Relaxed structures: P63/mmc Co(0001) on F-43m ZnS(111)B

9 cells of Co(0001) on 4 of ZnS(111)B, with [2-1-10] along [10-1]; the film is strained by +2.6% and +2.6% in the plane and −2.9% along its normal. The learned potential PET-MAD placed the film on the substrate, for up to three pairs of terminations. DFT then relaxed up to 6 Å on each side of the interface, with the rest of the substrate held and the rest of the film rigid, and the same atoms of each slab alone.

The interface (Co54S32Zn32), relaxed in r2SCAN+rVV10:
118
Lattice="7.595 0 0 3.7975 6.5775 0 0 0 50.4" pbc="T T F"
S 5.033 0.703 7.505
Zn 3.96 1.877 9.098
Zn 9.3 5.765 9.107
Zn 7.683 2.244 9.806
S 2.047 3.372 9.861
Zn 5.662 5.463 10.073
S 7.522 0.006 10.203
S 5.664 3.227 10.199
S 7.532 6.544 10.473
Zn 1.961 3.324 12.289
Zn 7.583 0.013 12.552
Zn 5.7 3.275 12.551
Zn 7.558 6.557 12.729
S 5.692 1.096 13.339
S 1.864 1.172 13.299
S 7.644 4.317 13.299
S 3.797 4.386 13.279
Zn 1.899 1.096 15.63
Zn 5.696 1.096 15.63
Zn 3.798 4.385 15.63
Zn 7.595 4.385 15.63
S 3.798 2.192 16.405
S 7.595 2.192 16.405
S 5.696 5.481 16.405
S 9.494 5.481 16.405
Zn 3.798 2.192 18.731
Zn 7.595 2.192 18.731
Zn 5.696 5.481 18.731
Zn 9.494 5.481 18.731
S 0 0 19.506
S 3.798 0 19.506
S 1.899 3.289 19.506
S 5.696 3.289 19.506
Zn 0 0 21.832
Zn 3.798 0 21.832
Zn 1.899 3.289 21.832
Zn 5.696 3.289 21.832
S 1.899 1.096 22.607
S 5.696 1.096 22.607
S 3.798 4.385 22.607
S 7.595 4.385 22.607
Zn 1.899 1.096 24.932
Zn 5.696 1.096 24.932
Zn 3.798 4.385 24.932
Zn 7.595 4.385 24.932
S 3.798 2.192 25.707
S 7.595 2.192 25.707
S 5.696 5.481 25.707
S 9.494 5.481 25.707
Zn 3.81 2.185 27.999
Zn 7.592 2.188 28
Zn 5.703 5.581 27.982
Zn 9.502 5.433 28.106
S 5.7 3.369 28.648
S 3.8 0.027 28.826
S 7.608 0.029 28.824
S 1.905 3.19 28.799
Zn 5.695 3.687 30.905
Zn 0.476 0.265 31.117
Zn 3.341 0.262 31.12
Zn 1.906 2.473 31.076
S 3.49 4.435 31.422
S 7.903 4.424 31.423
S 5.704 1.376 31.507
Co 1.907 0.894 33.069
Co 9.502 5.199 33.072
Co 3.208 3.052 33.235
Co 8.206 3.051 33.238
Co 4.463 5.236 33.243
Co 6.95 5.239 33.246
Co 4.445 0.859 33.295
Co 6.967 0.857 33.293
Co 5.708 2.986 33.309
Co 3.149 1.585 35.137
Co 8.265 1.584 35.137
Co 9.506 3.788 35.105
Co 8.251 5.949 35.133
Co 10.76 5.95 35.133
Co 5.708 6.004 35.128
Co 5.708 1.573 35.193
Co 4.447 3.781 35.163
Co 6.969 3.781 35.164
Co 1.908 0.853 37.19
Co 4.431 0.852 37.17
Co 6.979 0.851 37.17
Co 3.172 3.046 37.164
Co 5.705 3.049 37.185
Co 8.239 3.046 37.164
Co 4.445 5.244 37.17
Co 6.967 5.244 37.17
Co 9.504 5.239 37.169
Co 3.175 1.585 39.11
Co 5.706 1.585 39.11
Co 8.238 1.585 39.11
Co 4.441 3.777 39.11
Co 6.972 3.777 39.11
Co 9.504 3.777 39.11
Co 5.706 5.97 39.11
Co 8.238 5.97 39.11
Co 10.77 5.97 39.11
Co 1.909 0.854 41.053
Co 4.441 0.854 41.053
Co 6.972 0.854 41.053
Co 3.175 3.047 41.053
Co 5.706 3.047 41.053
Co 8.238 3.047 41.053
Co 4.441 5.239 41.053
Co 6.972 5.239 41.053
Co 9.504 5.239 41.053
Co 3.175 1.585 42.996
Co 5.706 1.585 42.996
Co 8.238 1.585 42.996
Co 4.441 3.777 42.996
Co 6.972 3.777 42.996
Co 9.504 3.777 42.996
Co 5.706 5.97 42.996
Co 8.238 5.97 42.996
Co 10.77 5.97 42.996

The strained slab of P63/mmc Co(0001) alone (Co54), relaxed in r2SCAN+rVV10:
54
Lattice="7.595 0 0 3.7975 6.5775 0 0 0 23.04" pbc="T T F"
Co 1.91 0.86 6.642
Co 4.441 0.86 6.642
Co 6.973 0.86 6.642
Co 3.175 3.052 6.642
Co 5.707 3.052 6.642
Co 8.239 3.052 6.642
Co 4.441 5.245 6.642
Co 6.973 5.245 6.642
Co 9.505 5.245 6.642
Co 3.175 1.59 8.529
Co 5.707 1.59 8.529
Co 8.238 1.59 8.529
Co 4.441 3.783 8.529
Co 6.973 3.783 8.529
Co 9.504 3.783 8.529
Co 5.707 5.975 8.529
Co 8.238 5.975 8.529
Co 10.77 5.975 8.529
Co 1.912 0.861 10.557
Co 4.443 0.861 10.557
Co 6.975 0.861 10.557
Co 3.178 3.054 10.557
Co 5.709 3.054 10.557
Co 8.241 3.054 10.557
Co 4.443 5.246 10.557
Co 6.975 5.246 10.557
Co 9.507 5.246 10.557
Co 3.176 1.591 12.492
Co 5.707 1.591 12.492
Co 8.239 1.591 12.492
Co 4.441 3.783 12.492
Co 6.973 3.783 12.492
Co 9.505 3.783 12.492
Co 5.707 5.976 12.492
Co 8.239 5.976 12.492
Co 10.771 5.976 12.492
Co 1.91 0.86 14.434
Co 4.441 0.86 14.434
Co 6.973 0.86 14.434
Co 3.176 3.053 14.434
Co 5.707 3.053 14.434
Co 8.239 3.053 14.434
Co 4.441 5.245 14.434
Co 6.973 5.245 14.434
Co 9.505 5.245 14.434
Co 3.176 1.591 16.377
Co 5.707 1.591 16.377
Co 8.239 1.591 16.377
Co 4.441 3.783 16.377
Co 6.973 3.783 16.377
Co 9.505 3.783 16.377
Co 5.707 5.976 16.377
Co 8.239 5.976 16.377
Co 10.771 5.976 16.377

The interface (Co54S32Zn32), relaxed in r2SCAN+rVV10:
118
Lattice="7.595 0 0 3.7975 6.5775 0 0 0 48" pbc="T T F"
Zn 5.695 1.235 7.102
Zn 3.918 4.321 7.101
Zn 7.482 4.325 7.103
S 3.657 2.116 7.201
S 7.733 2.116 7.202
S 9.497 5.485 7.246
S 5.697 5.645 7.205
Zn 3.785 2.186 9.522
Zn 7.609 2.187 9.524
Zn 5.697 5.496 9.525
Zn 9.496 5.483 9.623
S 5.697 3.288 10.335
S 0.006 0.004 10.351
S 3.794 0.004 10.351
S 1.9 3.284 10.351
Zn 0 0 12.669
Zn 3.798 0 12.669
Zn 1.899 3.289 12.669
Zn 5.696 3.289 12.669
S 1.899 1.096 13.444
S 5.696 1.096 13.444
S 3.798 4.385 13.444
S 7.595 4.385 13.444
Zn 1.899 1.096 15.77
Zn 5.696 1.096 15.77
Zn 3.798 4.385 15.77
Zn 7.595 4.385 15.77
S 3.798 2.192 16.545
S 7.595 2.192 16.545
S 5.696 5.481 16.545
S 9.494 5.481 16.545
Zn 3.798 2.192 18.87
Zn 7.595 2.192 18.87
Zn 5.696 5.481 18.87
Zn 9.494 5.481 18.87
S 0 0 19.645
S 3.798 0 19.645
S 1.899 3.289 19.645
S 5.696 3.289 19.645
Zn 0 0 21.971
Zn 3.798 0 21.971
Zn 1.899 3.289 21.971
Zn 5.696 3.289 21.971
S 1.899 1.096 22.746
S 5.696 1.096 22.746
S 3.798 4.385 22.746
S 7.595 4.385 22.746
Zn 1.9 1.136 25.038
Zn 3.767 4.37 25.038
Zn 7.629 4.369 25.038
Zn 5.699 1.1 25.069
S 5.698 5.484 25.624
S 3.792 2.199 25.826
S 7.604 2.199 25.828
S 9.495 5.477 25.826
Zn 5.696 5.482 27.866
Zn 3.705 2.246 28.137
Zn 7.689 2.247 28.141
Zn 9.494 5.375 28.138
S 5.697 3.391 28.856
S 3.886 6.527 28.857
S 7.507 6.527 28.858
S 1.901 3.29 29.134
Zn 5.695 1.096 29.662
Co 5.694 3.966 31.262
Co 4.382 6.237 31.262
Co 7.006 6.238 31.262
Co 1.896 1.857 31.403
Co 3.134 4.002 31.402
Co 8.252 4.003 31.403
Co 4.401 1.841 31.543
Co 6.983 1.84 31.544
Co 9.491 6.181 31.543
Co 1.895 0.347 33.215
Co 4.441 4.757 33.216
Co 6.944 4.757 33.215
Co 4.384 0.339 33.335
Co 7.003 0.339 33.336
Co 3.138 2.57 33.334
Co 5.693 2.607 33.336
Co 8.251 2.572 33.334
Co 9.491 4.722 33.334
Co 1.898 1.811 35.324
Co 4.436 1.823 35.33
Co 6.954 1.823 35.33
Co 3.178 4.028 35.324
Co 5.696 4.031 35.32
Co 8.213 4.028 35.324
Co 4.44 6.207 35.32
Co 6.951 6.206 35.319
Co 9.493 6.22 35.33
Co 1.896 0.364 37.263
Co 4.428 0.364 37.263
Co 6.96 0.364 37.263
Co 3.162 2.557 37.263
Co 5.694 2.557 37.263
Co 8.225 2.557 37.263
Co 4.428 4.749 37.263
Co 6.96 4.749 37.263
Co 9.491 4.749 37.263
Co 1.896 1.826 39.206
Co 4.428 1.826 39.206
Co 6.96 1.826 39.206
Co 3.162 4.019 39.206
Co 5.694 4.019 39.206
Co 8.225 4.019 39.206
Co 4.428 6.211 39.206
Co 6.96 6.211 39.206
Co 9.491 6.211 39.206
Co 1.896 0.364 41.149
Co 4.428 0.364 41.149
Co 6.96 0.364 41.149
Co 3.162 2.557 41.149
Co 5.694 2.557 41.149
Co 8.225 2.557 41.149
Co 4.428 4.749 41.149
Co 6.96 4.749 41.149
Co 9.491 4.749 41.149
